Relaxed crystal structures

LiAg2GaF6 (P21/c), relaxed in r2SCAN:
{"group": "P2_1/c", "cell": {"a": 5.506, "b": 5.489, "c": 9.464, "beta": 125.64}, "sites": [["Li", "2a", 0, 0, 0], ["Ag", "4e", 0.2467, 0.0102, 0.7495], ["Ga", "2d", 0.5, 0, 0.5], ["F", "4e", 0.2133, 0.2292, 0.467], ["F", "4e", 0.2398, 0.7442, 0.4665], ["F", "4e", 0.3221, 0.0044, 0.258]]}

LiTl4F5 (I4/m), relaxed in r2SCAN:
{"group": "I4/m", "cell": {"a": 9.669, "c": 3.895}, "sites": [["Li", "2a", 0, 0, 0], ["F", "2b", 0, 0, 0.5], ["F", "8h", 0.1668, 0.1382, 0], ["Tl", "8h", 0.0606, 0.2696, 0.5]]}

Li2Sr2IF5 (P4/nmm), relaxed in r2SCAN:
{"group": "P4/nmm", "origin": 2, "cell": {"a": 4.098, "c": 19.671}, "sites": [["Li", "2a", 0.75, 0.25, 0], ["Li", "2c", 0.25, 0.25, 0.0924], ["F", "2c", 0.25, 0.25, 0.0022], ["F", "4f", 0.75, 0.25, 0.1087], ["F", "4f", 0.75, 0.25, 0.253], ["Sr", "2c", 0.25, 0.25, 0.8206], ["Sr", "2c", 0.25, 0.25, 0.3253], ["I", "2c", 0.25, 0.25, 0.5875]]}

Li2Ca2IF5 (P4/nmm), relaxed in r2SCAN:
{"group": "P4/nmm", "origin": 2, "cell": {"a": 3.913, "c": 19.377}, "sites": [["Li", "2a", 0.75, 0.25, 0], ["Li", "2c", 0.25, 0.25, 0.0985], ["F", "2c", 0.25, 0.25, 0.0052], ["F", "4f", 0.75, 0.25, 0.1162], ["F", "4f", 0.75, 0.25, 0.2534], ["Ca", "2c", 0.25, 0.25, 0.8164], ["Ca", "2c", 0.25, 0.25, 0.3211], ["I", "2c", 0.25, 0.25, 0.5919]]}
